Relaxed surfaces of YTe (Fm-3m)

Miller indices refer to the conventional cell with roughly a = 6.1 Å. A slab's termination, or an adsorbate's site, needn't be the most stable one. Unless it was free, the lattice is the bulk crystal's, which may come from another functional.

A (100) slab (5 Te and 5 Y atoms), relaxed in r2SCAN+rVV10 with the first 2 atoms held:
10
Lattice="4.3402 0 0 0 4.3402 0 0 0 27.576" pbc="T T F"
Y 0 0 13.788
Te 2.17 2.17 13.788
Te 2.17 2.17 7.135
Y 0 0 7.836
Y 2.17 2.17 10.274
Te 0 0 10.798
Te 0 0 16.778
Y 2.17 2.17 17.302
Y 0 0 19.741
Te 2.17 2.17 20.441
